Relaxed crystal structures

TlP (P3121), relaxed in r2SCAN:
{"group": "P3_121", "cell": {"a": 6.283, "c": 4.929}, "sites": [["P", "3a", 0.1326, 0, "1/3"], ["Tl", "3b", 0.4713, 0, "5/6"]]}

BaThP2 (R-3m), relaxed in HSE06:
{"group": "R-3m", "cell": {"a": 4.312, "c": 22.125}, "sites": [["Ba", "3a", 0, 0, 0], ["Th", "3b", 0, 0, 0.5], ["P", "6c", 0, 0, 0.2369]]}

LiMoP (F-43m), relaxed in r2SCAN:
{"group": "F-43m", "cell": {"a": 5.614}, "sites": [["Mo", "4a", 0, 0, 0], ["Li", "4b", 0.5, 0.5, 0.5], ["P", "4c", 0.25, 0.25, 0.25]]}

GaSnGeP (R3m), relaxed in HSE06:
{"group": "R3m", "cell": {"a": 4.114, "c": 20.131}, "sites": [["Ga", "3a", 0, 0, 0], ["Ge", "3a", 0, 0, 0.1224], ["Sn", "3a", 0, 0, 0.5039], ["P", "3a", 0, 0, 0.6301]]}

GaGeSiP (R3m), relaxed in HSE06:
{"group": "R3m", "cell": {"a": 3.891, "c": 19.085}, "sites": [["Ga", "3a", 0, 0, 0], ["Ge", "3a", 0, 0, 0.1292], ["Si", "3a", 0, 0, 0.505], ["P", "3a", 0, 0, 0.6237]]}
